Relaxed structures from a DFT study of the Σ61 (954)[-111] symmetric tilt grain boundary in fcc Rh

They can include metastable forms and reference structures, such as a clean host or a free molecule. Learned potentials proposed many of the starting structures, and made any amorphous part.

One form of the boundary (Rh138), relaxed in r2SCAN:
138
Lattice="6.5829 0 0 -2.1943 12.1184 0 0 0 24.2552" pbc="T T T"
Rh 2.728 9.465 0.12
Rh 2.739 6.755 0.308
Rh 2.746 4.035 0.514
Rh 2.747 1.376 0.692
Rh 0.541 10.86 0.836
Rh 0.538 8.19 0.967
Rh 0.545 5.453 1.173
Rh 0.564 2.743 1.421
Rh 0.558 0.108 1.605
Rh -1.649 9.573 1.723
Rh 4.922 6.875 1.86
Rh 4.94 4.137 2.077
Rh 4.962 1.484 2.293
Rh 2.748 10.953 2.383
Rh 2.741 8.272 2.473
Rh 2.749 5.522 2.697
Rh 2.77 2.849 2.974
Rh 2.746 0.21 3.164
Rh 0.543 9.673 3.237
Rh 0.536 6.982 3.321
Rh 0.544 4.23 3.59
Rh 0.575 1.596 3.951
Rh 4.962 8.365 4.111
Rh -1.628 11.051 4.056
Rh 4.978 5.657 4.212
Rh 4.98 3.006 4.637
Rh 4.936 0.302 4.684
Rh 2.732 9.761 4.719
Rh 2.706 7.085 4.763
Rh 2.605 4.18 5.207
Rh 2.775 1.655 5.485
Rh 0.611 8.424 5.54
Rh 0.591 11.101 5.514
Rh 0.634 5.805 5.573
Rh 3.925 5.805 6.547
Rh 6.066 1.655 6.635
Rh 3.903 8.424 6.579
Rh 3.882 11.101 6.605
Rh -0.687 4.18 6.912
Rh 1.645 0.302 7.435
Rh -0.585 7.085 7.356
Rh -0.56 9.761 7.4
Rh 1.689 3.006 7.482
Rh 1.686 5.657 7.907
Rh 1.671 8.365 8.008
Rh 1.663 11.051 8.063
Rh 3.867 1.596 8.168
Rh 3.836 4.23 8.529
Rh 3.827 6.982 8.798
Rh 3.834 9.673 8.883
Rh 6.037 0.21 8.956
Rh 6.061 2.849 9.145
Rh -0.543 5.522 9.423
Rh -0.551 8.272 9.646
Rh -0.543 10.953 9.737
Rh 1.67 1.484 9.826
Rh 1.649 4.137 10.043
Rh 1.631 6.875 10.259
Rh 1.642 9.573 10.397
Rh 3.85 0.108 10.515
Rh 3.855 2.743 10.699
Rh 3.836 5.453 10.946
Rh 3.829 8.19 11.152
Rh 3.833 10.86 11.283
Rh 6.039 1.376 11.428
Rh -0.546 4.035 11.605
Rh -0.553 6.755 11.812
Rh -0.563 9.465 11.999
Rh 1.646 0 12.123
Rh 1.661 2.653 12.248
Rh 1.65 5.363 12.435
Rh 1.643 8.084 12.641
Rh 1.641 10.742 12.819
Rh 3.847 1.258 12.964
Rh 3.851 3.928 13.095
Rh 3.844 6.666 13.301
Rh 3.825 9.375 13.548
Rh 3.83 12.01 13.732
Rh 6.038 2.545 13.85
Rh -0.534 5.244 13.988
Rh -0.552 7.981 14.204
Rh -0.573 10.634 14.421
Rh 1.64 1.165 14.51
Rh 1.648 3.846 14.601
Rh 1.64 6.597 14.824
Rh 1.619 9.27 15.101
Rh 1.643 11.908 15.291
Rh 3.846 2.445 15.364
Rh 3.853 5.136 15.449
Rh 3.844 7.889 15.718
Rh 3.813 10.523 16.078
Rh 6.017 1.067 16.184
Rh -0.573 3.753 16.239
Rh -0.589 6.462 16.339
Rh 1.657 2.357 16.847
Rh -0.592 9.112 16.765
Rh -0.548 11.816 16.812
Rh 1.682 5.033 16.891
Rh 1.784 7.938 17.334
Rh 3.798 1.017 17.642
Rh 1.614 10.463 17.612
Rh 3.777 3.694 17.668
Rh 3.755 6.314 17.7
Rh 0.506 1.017 18.733
Rh 0.486 3.694 18.707
Rh 0.463 6.314 18.674
Rh -1.678 10.463 18.762
Rh 5.075 7.938 19.04
Rh 4.948 2.357 19.528
Rh 4.974 5.033 19.483
Rh 2.7 9.112 19.61
Rh 2.744 11.816 19.563
Rh 2.703 6.462 20.035
Rh 2.718 3.753 20.136
Rh 2.725 1.067 20.191
Rh 0.522 10.523 20.296
Rh 0.553 7.889 20.657
Rh 0.561 5.136 20.926
Rh 0.554 2.445 21.01
Rh -1.649 11.908 21.083
Rh -1.672 9.27 21.273
Rh 4.931 6.597 21.55
Rh 4.939 3.846 21.774
Rh 4.932 1.165 21.864
Rh 2.718 10.634 21.953
Rh 2.74 7.981 22.17
Rh 2.758 5.244 22.387
Rh 2.746 2.545 22.524
Rh 0.539 12.01 22.642
Rh 0.533 9.375 22.826
Rh 0.552 6.666 23.073
Rh 0.559 3.928 23.28
Rh 0.556 1.258 23.411
Rh -1.65 10.742 23.555
Rh 4.934 8.084 23.733
Rh 4.941 5.363 23.939
Rh 4.952 2.653 24.126
Rh 4.937 0 24.251

One form of the boundary (Rh138), relaxed in r2SCAN:
138
Lattice="6.5829 0 0 -2.1943 12.1184 0 0 0 24.3047" pbc="T T T"
Rh -1.566 9.402 0.017
Rh 5.024 6.714 0.212
Rh 5.023 4.003 0.379
Rh 5.025 1.323 0.539
Rh 2.818 10.788 0.674
Rh 2.818 8.106 0.851
Rh 2.826 5.379 1.045
Rh 2.833 2.692 1.222
Rh 2.82 0.047 1.385
Rh 0.62 9.519 1.535
Rh 0.626 6.826 1.683
Rh 0.633 4.091 1.886
Rh 0.649 1.412 2.118
Rh -1.565 10.892 2.285
Rh 5.011 8.215 2.429
Rh 5.024 5.5 2.596
Rh 5.031 2.802 2.791
Rh 5.024 0.151 2.947
Rh 2.825 9.614 3.047
Rh 2.836 6.895 3.2
Rh 2.856 4.164 3.446
Rh 2.835 1.531 3.721
Rh 0.613 11.002 3.84
Rh 0.608 8.325 3.91
Rh 0.637 5.626 4.026
Rh 0.644 2.88 4.295
Rh 0.641 0.267 4.636
Rh -1.564 9.706 4.727
Rh 5.045 7.011 4.828
Rh 5.039 4.306 5.088
Rh 5.026 1.632 5.234
Rh 2.774 8.411 5.348
Rh 2.789 11.091 5.306
Rh 2.841 5.646 5.553
Rh 2.821 0.357 6.145
Rh 2.953 3.03 6.2
Rh 0.755 4.419 6.241
Rh 0.699 7.082 6.196
Rh 0.657 9.759 6.168
Rh 3.852 7.125 7.23
Rh 3.833 9.767 7.239
Rh 6.008 0.32 7.26
Rh 5.687 2.903 7.407
Rh -0.755 5.654 7.796
Rh -0.618 8.417 7.976
Rh -0.613 11.095 8.019
Rh 1.567 1.676 8.086
Rh 1.679 4.317 8.484
Rh 1.597 7.001 8.621
Rh 1.596 9.715 8.69
Rh 3.774 0.27 8.751
Rh 3.745 2.92 9.039
Rh 3.748 5.604 9.304
Rh 3.754 8.33 9.484
Rh 3.761 11.009 9.559
Rh 5.96 1.542 9.679
Rh -0.618 4.193 9.942
Rh -0.634 6.894 10.158
Rh -0.622 9.611 10.308
Rh 1.58 0.158 10.41
Rh 1.561 2.8 10.601
Rh 1.548 5.521 10.827
Rh 1.561 8.232 10.979
Rh 1.572 10.909 11.098
Rh 3.77 1.429 11.263
Rh 3.762 4.094 11.467
Rh 3.751 6.824 11.686
Rh 3.755 9.539 11.853
Rh 5.957 0.074 11.986
Rh 5.955 2.716 12.17
Rh -0.635 5.404 12.364
Rh -0.634 8.116 12.531
Rh -0.636 10.795 12.691
Rh 1.57 1.331 12.826
Rh 1.571 4.012 13.003
Rh 1.562 6.739 13.197
Rh 1.556 9.427 13.374
Rh 1.569 12.071 13.537
Rh 3.769 2.599 13.688
Rh 3.762 5.292 13.836
Rh 3.756 8.027 14.038
Rh 3.74 10.707 14.271
Rh 5.954 1.227 14.438
Rh -0.622 3.903 14.581
Rh -0.636 6.619 14.748
Rh -0.642 9.316 14.944
Rh -0.635 11.968 15.1
Rh 1.564 2.504 15.199
Rh 1.553 5.223 15.352
Rh 1.533 7.954 15.599
Rh 1.554 10.588 15.873
Rh 3.776 1.117 15.993
Rh 3.78 3.793 16.062
Rh 3.751 6.492 16.178
Rh 3.744 9.239 16.447
Rh 3.748 11.851 16.789
Rh 5.952 2.413 16.879
Rh -0.656 5.107 16.98
Rh -0.651 7.812 17.241
Rh -0.637 10.487 17.386
Rh 1.6 1.028 17.458
Rh 1.614 3.707 17.501
Rh 1.548 6.472 17.705
Rh 3.731 2.36 18.321
Rh 3.69 5.036 18.349
Rh 1.568 11.761 18.298
Rh 3.633 7.699 18.393
Rh 1.435 9.088 18.352
Rh 0.556 2.351 19.391
Rh 0.537 4.993 19.382
Rh -1.619 11.799 19.412
Rh -1.299 9.215 19.56
Rh 5.144 6.464 19.948
Rh 5.006 3.701 20.128
Rh 5.002 1.024 20.171
Rh 2.822 10.442 20.238
Rh 2.71 7.801 20.636
Rh 2.792 2.404 20.842
Rh 2.792 5.118 20.774
Rh 0.614 11.848 20.904
Rh 0.643 9.199 21.192
Rh 0.641 6.515 21.456
Rh 0.635 3.789 21.637
Rh 0.628 1.109 21.711
Rh -1.571 10.577 21.832
Rh 5.006 7.925 22.094
Rh 5.023 5.224 22.31
Rh 5.01 2.508 22.46
Rh 2.808 11.961 22.562
Rh 2.828 9.319 22.753
Rh 2.84 6.597 22.979
Rh 2.827 3.886 23.131
Rh 2.817 1.21 23.251
Rh 0.618 10.689 23.415
Rh 0.626 8.024 23.62
Rh 0.638 5.295 23.839
Rh 0.633 2.579 24.006
Rh -1.568 12.045 24.138

One form of the boundary (Rh136), relaxed in r2SCAN:
136
Lattice="6.5829 0 0 -2.1943 12.1184 0 0 0 23.9843" pbc="T T T"
Rh 4.863 1.295 0.016
Rh 2.665 10.748 0.186
Rh 2.666 8.068 0.342
Rh 2.664 5.38 0.518
Rh 2.666 2.698 0.696
Rh 2.671 0.043 0.87
Rh 0.466 9.48 1.036
Rh 0.475 6.784 1.216
Rh 0.48 4.081 1.432
Rh 0.485 1.391 1.592
Rh -1.721 10.842 1.731
Rh 4.853 8.175 1.891
Rh 4.842 5.495 2.022
Rh 4.863 2.778 2.216
Rh 4.875 0.114 2.417
Rh 2.663 9.545 2.587
Rh 2.667 6.86 2.768
Rh 2.677 4.19 2.966
Rh 2.675 1.523 3.151
Rh 0.462 10.964 3.272
Rh 0.462 8.267 3.442
Rh 0.472 5.598 3.601
Rh 0.496 2.866 3.831
Rh 0.499 0.227 4.048
Rh -1.698 9.647 4.146
Rh 4.913 6.951 4.235
Rh 4.973 4.279 4.336
Rh 4.869 1.636 4.687
Rh 2.685 11.073 4.799
Rh 2.595 8.334 4.958
Rh 2.411 5.663 5.242
Rh 2.595 2.944 5.392
Rh 2.736 0.317 5.532
Rh 0.568 9.775 5.555
Rh -0.089 5.84 6.214
Rh -0.233 3.026 6.448
Rh 6.146 0.371 6.619
Rh 4.253 4.481 6.636
Rh 4.104 7.088 6.6
Rh 3.993 9.769 6.611
Rh -0.437 8.361 7.307
Rh 1.737 1.66 7.527
Rh -0.501 11.1 7.455
Rh 1.786 4.35 7.589
Rh 1.746 7.011 7.774
Rh 1.754 9.729 7.997
Rh 3.944 0.294 8.111
Rh 3.898 2.905 8.476
Rh 3.902 5.703 8.752
Rh 3.918 8.352 8.822
Rh 3.91 11.03 8.908
Rh 6.115 1.591 8.989
Rh -0.457 4.271 9.107
Rh -0.449 6.914 9.45
Rh -0.459 9.623 9.646
Rh 1.736 0.193 9.783
Rh 1.714 2.863 9.924
Rh 1.701 5.537 10.099
Rh 1.723 8.223 10.258
Rh 1.727 10.913 10.43
Rh 3.931 1.46 10.632
Rh 3.916 4.142 10.837
Rh 3.914 6.858 11.056
Rh 3.913 9.539 11.195
Rh 6.107 0.09 11.32
Rh -0.462 2.76 11.448
Rh -0.47 5.417 11.632
Rh -0.469 8.129 11.838
Rh -0.474 10.824 12.008
Rh 1.724 1.371 12.179
Rh 1.723 4.05 12.334
Rh 1.725 6.738 12.511
Rh 1.723 9.42 12.688
Rh 1.717 12.075 12.862
Rh 3.923 2.638 13.028
Rh 3.913 5.334 13.208
Rh 3.908 8.038 13.424
Rh 3.904 10.727 13.584
Rh 6.109 1.276 13.723
Rh -0.464 3.943 13.883
Rh -0.453 6.624 14.014
Rh -0.474 9.341 14.208
Rh -0.486 12.005 14.409
Rh 1.726 2.573 14.579
Rh 1.722 5.258 14.76
Rh 1.712 7.928 14.958
Rh 1.713 10.595 15.143
Rh 3.926 1.155 15.264
Rh 3.926 3.852 15.434
Rh 3.917 6.52 15.593
Rh 3.892 9.252 15.823
Rh 3.889 11.892 16.04
Rh 6.086 2.471 16.139
Rh -0.524 5.167 16.227
Rh -0.584 7.84 16.329
Rh -0.481 10.482 16.68
Rh 1.704 1.046 16.791
Rh 1.794 3.785 16.95
Rh 1.977 6.456 17.234
Rh 1.794 9.174 17.384
Rh 3.821 2.344 17.547
Rh 1.653 11.801 17.525
Rh 4.477 6.279 18.207
Rh 4.621 9.092 18.44
Rh 0.395 2.349 18.603
Rh 0.285 5.03 18.593
Rh 0.136 7.638 18.628
Rh -1.757 11.748 18.612
Rh 4.825 3.757 19.299
Rh 4.89 1.019 19.447
Rh 2.652 10.458 19.519
Rh 2.603 7.768 19.581
Rh 2.643 5.107 19.767
Rh 2.635 2.39 19.989
Rh 0.444 11.824 20.103
Rh 0.491 9.214 20.468
Rh 0.487 6.416 20.744
Rh 0.47 3.766 20.814
Rh 0.479 1.088 20.9
Rh -1.727 10.527 20.981
Rh 4.846 7.848 21.099
Rh 4.837 5.205 21.442
Rh 4.847 2.496 21.638
Rh 2.653 11.926 21.775
Rh 2.675 9.256 21.916
Rh 2.687 6.582 22.091
Rh 2.665 3.896 22.251
Rh 2.662 1.206 22.423
Rh 0.458 10.658 22.625
Rh 0.473 7.977 22.829
Rh 0.475 5.26 23.048
Rh 0.476 2.579 23.187
Rh -1.718 12.028 23.312
Rh 4.851 9.358 23.441
Rh 4.858 6.702 23.624
Rh 4.858 3.989 23.83

The cleaved cell (Rh138, net moment 1.7 μB), relaxed in r2SCAN:
138
Lattice="6.5829 0 0 -2.1943 12.1184 0 0 0 37.2552" pbc="T T F"
Rh 3.916 5.814 6.865
Rh 3.901 8.454 7.028
Rh 3.891 11.099 7.184
Rh 6.074 1.668 7.348
Rh -0.539 4.378 7.506
Rh -0.524 7.056 7.659
Rh -0.541 9.736 7.818
Rh 1.639 0.291 7.968
Rh 1.626 2.975 8.119
Rh 1.649 5.666 8.24
Rh 1.634 8.355 8.392
Rh 1.625 11.032 8.546
Rh 3.825 1.574 8.729
Rh 3.826 4.227 8.905
Rh 3.83 6.946 9.145
Rh 3.831 9.647 9.333
Rh 6.014 0.194 9.485
Rh 6.029 2.865 9.653
Rh -0.53 5.556 9.842
Rh -0.529 8.254 10.019
Rh -0.535 10.933 10.181
Rh 1.656 1.486 10.329
Rh 1.667 4.178 10.488
Rh 1.66 6.879 10.665
Rh 1.648 9.558 10.827
Rh 3.834 0.098 10.999
Rh 3.849 2.772 11.14
Rh 3.845 5.473 11.345
Rh 3.838 8.166 11.525
Rh 3.826 10.836 11.716
Rh 6.022 1.371 11.89
Rh -0.548 4.054 12.033
Rh -0.545 6.754 12.203
Rh -0.564 9.443 12.403
Rh -0.559 12.11 12.565
Rh 1.651 2.662 12.696
Rh 1.655 5.367 12.86
Rh 1.65 8.074 13.063
Rh 1.637 10.732 13.263
Rh 3.837 1.263 13.414
Rh 3.851 3.938 13.532
Rh 3.857 6.664 13.728
Rh 3.833 9.36 13.979
Rh 3.822 12.005 14.181
Rh 6.032 2.559 14.296
Rh -0.527 5.26 14.422
Rh -0.541 7.977 14.635
Rh 1.634 1.167 14.946
Rh -0.571 10.625 14.85
Rh 1.648 3.856 15.039
Rh 1.649 6.597 15.256
Rh 1.623 9.261 15.529
Rh 1.639 11.903 15.734
Rh 3.848 2.446 15.808
Rh 3.861 5.137 15.888
Rh 3.853 7.883 16.149
Rh 3.817 10.514 16.508
Rh 6.015 1.064 16.629
Rh -0.569 3.757 16.683
Rh -0.576 6.466 16.779
Rh -0.594 9.112 17.21
Rh -0.55 11.816 17.25
Rh 1.656 2.362 17.286
Rh 1.687 5.044 17.332
Rh 1.79 7.941 17.774
Rh 3.796 1.025 18.082
Rh 3.778 3.704 18.109
Rh 3.762 6.323 18.138
Rh 1.617 10.465 18.051
Rh 0.487 3.704 19.146
Rh 0.47 6.323 19.117
Rh 0.505 1.025 19.173
Rh -1.675 10.465 19.205
Rh 5.081 7.941 19.482
Rh 4.978 5.044 19.923
Rh 4.947 2.362 19.969
Rh 2.697 9.112 20.045
Rh 2.741 11.816 20.006
Rh 2.716 6.466 20.476
Rh 2.724 1.064 20.626
Rh 2.723 3.757 20.572
Rh 0.526 10.514 20.748
Rh 0.562 7.883 21.106
Rh 0.557 2.446 21.448
Rh 0.57 5.137 21.367
Rh -1.652 11.903 21.521
Rh -1.668 9.261 21.726
Rh 4.941 6.597 21.999
Rh 4.939 3.856 22.216
Rh 4.925 1.167 22.309
Rh 2.72 10.625 22.405
Rh 2.751 7.977 22.62
Rh 2.764 5.26 22.833
Rh 2.74 2.559 22.959
Rh 0.531 12.005 23.074
Rh 0.542 9.36 23.276
Rh 0.565 6.664 23.527
Rh 0.56 3.938 23.723
Rh 0.546 1.263 23.841
Rh -1.654 10.732 23.992
Rh 4.941 8.074 24.193
Rh 4.946 5.367 24.396
Rh 4.942 2.662 24.559
Rh 2.732 12.11 24.69
Rh 2.728 9.443 24.852
Rh 2.747 6.754 25.052
Rh 2.743 4.054 25.222
Rh 2.731 1.371 25.365
Rh 0.535 10.836 25.539
Rh 0.546 8.166 25.73
Rh 0.554 5.473 25.91
Rh 0.557 2.772 26.115
Rh 0.543 0.098 26.256
Rh -1.644 9.558 26.429
Rh 4.951 6.879 26.59
Rh 4.958 4.178 26.767
Rh 4.947 1.486 26.927
Rh 2.756 10.933 27.074
Rh 2.762 8.254 27.236
Rh 2.761 5.556 27.413
Rh 2.738 2.865 27.603
Rh 2.723 0.194 27.77
Rh 0.54 9.647 27.922
Rh 0.538 6.946 28.11
Rh 0.534 4.227 28.35
Rh 0.533 1.574 28.526
Rh -1.667 11.032 28.709
Rh 4.925 8.355 28.864
Rh 4.94 5.666 29.015
Rh 4.918 2.975 29.137
Rh 4.93 0.291 29.287
Rh 2.75 9.736 29.437
Rh 2.767 7.056 29.596
Rh 2.752 4.378 29.75
Rh 2.783 1.668 29.907
Rh 0.6 11.099 30.071
Rh 0.61 8.454 30.227
Rh 0.624 5.814 30.39

The cleaved cell (Rh138, net moment 2.4 μB), relaxed in r2SCAN:
138
Lattice="6.5829 0 0 -2.1943 12.1184 0 0 0 37.2552" pbc="T T F"
Rh 1.76 7.135 6.631
Rh 3.894 5.812 7.259
Rh 3.865 8.455 7.406
Rh 3.883 11.1 7.587
Rh 6.069 1.658 7.755
Rh -0.569 4.354 7.883
Rh -0.52 7.046 7.994
Rh -0.562 9.727 8.2
Rh 1.634 0.282 8.374
Rh 1.639 2.949 8.537
Rh 1.635 5.613 8.65
Rh 1.626 8.382 8.811
Rh 1.63 11.031 8.974
Rh 3.817 1.557 9.137
Rh 3.829 4.211 9.314
Rh 3.845 6.938 9.556
Rh 3.84 9.643 9.738
Rh 6.007 0.191 9.896
Rh 6.023 2.861 10.051
Rh -0.533 5.546 10.235
Rh -0.53 8.238 10.412
Rh -0.538 10.918 10.576
Rh 1.646 1.469 10.741
Rh 1.667 4.165 10.89
Rh 1.65 6.863 11.083
Rh 1.652 9.537 11.228
Rh 3.83 0.081 11.417
Rh 3.844 2.756 11.552
Rh 3.845 5.464 11.742
Rh 3.836 8.153 11.923
Rh 3.82 10.826 12.128
Rh 6.02 1.362 12.301
Rh -0.547 4.041 12.437
Rh -0.546 6.741 12.606
Rh -0.562 9.433 12.804
Rh -0.562 12.094 12.972
Rh 1.647 2.631 13.121
Rh 1.657 5.346 13.262
Rh 1.65 8.069 13.467
Rh 1.633 10.729 13.693
Rh 3.835 1.251 13.826
Rh 3.847 3.925 13.934
Rh 3.855 6.652 14.127
Rh 3.83 9.346 14.379
Rh 3.82 11.991 14.591
Rh 6.028 2.549 14.702
Rh -0.529 5.248 14.826
Rh -0.545 7.963 15.035
Rh -0.577 10.607 15.257
Rh 1.631 1.149 15.362
Rh 1.644 3.847 15.446
Rh 1.646 6.584 15.66
Rh 1.621 9.246 15.935
Rh 1.636 11.892 16.15
Rh 3.845 2.436 16.218
Rh 3.857 5.128 16.29
Rh 3.85 7.873 16.55
Rh 3.813 10.504 16.918
Rh 6.011 1.057 17.038
Rh -0.573 3.75 17.087
Rh -0.579 6.456 17.182
Rh -0.599 9.103 17.615
Rh 1.65 2.352 17.697
Rh 1.682 5.032 17.741
Rh -0.555 11.806 17.66
Rh 1.787 7.931 18.18
Rh 3.79 1.013 18.488
Rh 3.774 3.695 18.513
Rh 3.759 6.313 18.541
Rh 1.611 10.454 18.459
Rh 0.459 6.317 19.52
Rh 0.494 1.015 19.581
Rh 0.475 3.695 19.551
Rh -1.689 10.457 19.61
Rh 5.071 7.935 19.886
Rh 4.967 5.037 20.329
Rh 4.937 2.355 20.375
Rh 2.73 11.806 20.413
Rh 2.684 9.102 20.454
Rh 2.706 6.458 20.876
Rh 2.713 1.056 21.037
Rh 2.711 3.75 20.97
Rh 0.511 10.507 21.161
Rh 0.547 7.873 21.514
Rh 0.559 5.134 21.771
Rh 0.543 2.438 21.852
Rh -1.666 11.898 21.936
Rh 4.902 9.255 22.13
Rh 4.928 6.59 22.404
Rh 4.926 3.848 22.619
Rh 4.914 1.157 22.712
Rh 2.705 10.616 22.81
Rh 2.738 7.969 23.023
Rh 2.749 5.252 23.232
Rh 2.728 2.552 23.358
Rh 0.517 11.995 23.476
Rh 0.529 9.343 23.699
Rh 0.549 6.649 23.938
Rh 0.544 3.937 24.126
Rh 0.533 1.265 24.257
Rh -1.668 10.725 24.397
Rh 4.923 8.06 24.599
Rh 4.936 5.361 24.8
Rh 4.925 2.657 24.961
Rh 2.716 12.098 25.095
Rh 2.716 9.43 25.262
Rh 2.732 6.746 25.451
Rh 2.729 4.046 25.62
Rh 2.721 1.364 25.768
Rh 0.522 10.83 25.956
Rh 0.53 8.162 26.125
Rh 0.551 5.467 26.331
Rh 0.54 2.76 26.508
Rh 0.534 0.091 26.666
Rh -1.656 9.552 26.82
Rh 4.941 6.872 26.996
Rh 4.944 4.169 27.159
Rh 4.938 1.474 27.316
Rh 2.742 10.916 27.477
Rh 2.741 8.24 27.643
Rh 2.727 5.546 27.827
Rh 2.716 2.857 28.002
Rh 2.716 0.195 28.162
Rh 0.52 9.617 28.343
Rh 0.518 6.907 28.572
Rh 0.529 4.251 28.749
Rh 0.515 1.58 28.944
Rh -1.679 11.022 29.107
Rh 4.921 8.34 29.251
Rh 4.91 5.655 29.361
Rh 4.923 2.966 29.513
Rh 4.93 0.289 29.677
Rh 2.744 9.725 29.838
Rh 2.734 7.05 29.981
Rh 2.778 4.354 30.131
Rh 2.782 1.651 30.301
Rh 0.593 11.12 30.466
Rh 0.599 8.489 30.624
